Relaxed crystal structures

VMn2C (Pnma), relaxed in r2SCAN:
{"group": "Pnma", "cell": {"a": 5.202, "b": 6.978, "c": 4.451}, "sites": [["V", "4c", 0.0307, 0.25, 0.8485], ["Mn", "8d", 0.176, 0.0632, 0.3409], ["C", "4c", 0.8807, 0.25, 0.4139]]}

V4Mn2C5 (C2/m), relaxed in r2SCAN:
{"group": "C2/m", "cell": {"a": 5.114, "b": 8.589, "c": 5.1, "beta": 108.99}, "sites": [["Mn", "4i", 0.2397, 0, 0.2644], ["V", "8j", 0.2738, 0.3208, 0.2563], ["C", "4g", 0, 0.1678, 0], ["C", "2c", 0, 0, 0.5], ["C", "4h", 0, 0.6633, 0.5]]}

V2Mn2C3 (R-3m), relaxed in r2SCAN:
{"group": "R-3m", "cell": {"a": 2.914, "c": 27.215}, "sites": [["Mn", "6c", 0, 0, 0.1258], ["V", "6c", 0, 0, 0.2894], ["C", "3a", 0, 0, 0], ["C", "6c", 0, 0, 0.4246]]}

V2Mn2C3 (R-3m), relaxed in PBEsol:
{"group": "R-3m", "cell": {"a": 2.876, "c": 26.679}, "sites": [["Mn", "6c", 0, 0, 0.1254], ["V", "6c", 0, 0, 0.2874], ["C", "3a", 0, 0, 0], ["C", "6c", 0, 0, 0.426]]}

V2Mn3C3 (C2/m), relaxed in r2SCAN:
{"group": "C2/m", "cell": {"a": 4.96, "b": 2.959, "c": 11.328, "beta": 90.43}, "sites": [["V", "4i", 0.1707, 0, 0.6042], ["Mn", "2a", 0, 0, 0], ["Mn", "4i", 0.4961, 0, 0.1942], ["C", "2d", 0, 0.5, 0.5], ["C", "4i", 0.1613, 0, 0.2821]]}

V2Mn3C3 (R-3m), no spin, relaxed in r2SCAN:
{"group": "R-3m", "cell": {"a": 2.83, "c": 32.2}, "sites": [["V", "6c", 0, 0, 0.2049], ["Mn", "3a", 0, 0, 0], ["Mn", "6c", 0, 0, 0.3932], ["C", "3b", 0, 0, 0.5], ["C", "6c", 0, 0, 0.0881]]}

V3Mn3C4 (C2/m), relaxed in r2SCAN:
{"group": "C2/m", "cell": {"a": 5.04, "b": 8.845, "c": 9.705, "beta": 109.05}, "sites": [["V", "4i", 0.4453, 0, 0.1341], ["V", "8j", 0.9015, 0.1821, 0.1332], ["Mn", "4i", 0.2357, 0, 0.3729], ["Mn", "8j", 0.2442, 0.3337, 0.3841], ["C", "4g", 0, 0.3337, 0], ["C", "4i", 0.8337, 0, 0.2593], ["C", "8j", 0.3315, 0.1655, 0.2611]]}

V3Mn4C5 (P-3m1), relaxed in r2SCAN:
{"group": "P-3m1", "cell": {"a": 2.916, "c": 15.699}, "sites": [["V", "2d", "1/3", "2/3", 0.0765], ["V", "1b", 0, 0, 0.5], ["Mn", "2c", 0, 0, 0.2156], ["Mn", "2d", "1/3", "2/3", 0.6421], ["C", "1a", 0, 0, 0], ["C", "2d", "1/3", "2/3", 0.8413], ["C", "2d", "1/3", "2/3", 0.4204]]}

V3Mn2C4 (P-3m1), relaxed in r2SCAN:
{"group": "P-3m1", "cell": {"a": 2.918, "c": 11.48}, "sites": [["V", "1a", 0, 0, 0], ["V", "2d", "1/3", "2/3", 0.7914], ["Mn", "2d", "1/3", "2/3", 0.4028], ["C", "2d", "1/3", "2/3", 0.1059], ["C", "2c", 0, 0, 0.3216]]}

V4Mn2C5 (R-3m), relaxed in r2SCAN:
{"group": "R-3m", "cell": {"a": 2.92, "c": 41.633}, "sites": [["V", "6c", 0, 0, 0.3621], ["V", "6c", 0, 0, 0.0863], ["Mn", "6c", 0, 0, 0.1934], ["C", "3a", 0, 0, 0], ["C", "6c", 0, 0, 0.2752], ["C", "6c", 0, 0, 0.4509]]}

V2Fe2C3 (C2/m), relaxed in r2SCAN:
{"group": "C2/m", "cell": {"a": 5.054, "b": 2.913, "c": 9.185, "beta": 102.9}, "sites": [["V", "4i", 0.2762, 0, 0.869], ["Fe", "4i", 0.1604, 0, 0.3771], ["C", "2a", 0, 0, 0], ["C", "4i", 0.4457, 0, 0.2762]]}

V2Mn2C3 (Cmcm), relaxed in r2SCAN:
{"group": "Cmcm", "cell": {"a": 2.942, "b": 9.352, "c": 9.682}, "sites": [["V", "4a", 0, 0, 0], ["V", "4c", 0, 0.4595, 0.25], ["Mn", "8f", 0, 0.7261, 0.1196], ["C", "8f", 0, 0.3618, 0.0685], ["C", "4c", 0, 0.0995, 0.25]]}

V2Cr2C3 (R-3m), relaxed in r2SCAN:
{"group": "R-3m", "cell": {"a": 2.898, "c": 27.538}, "sites": [["Cr", "6c", 0, 0, 0.1262], ["V", "6c", 0, 0, 0.2889], ["C", "3a", 0, 0, 0], ["C", "6c", 0, 0, 0.4227]]}
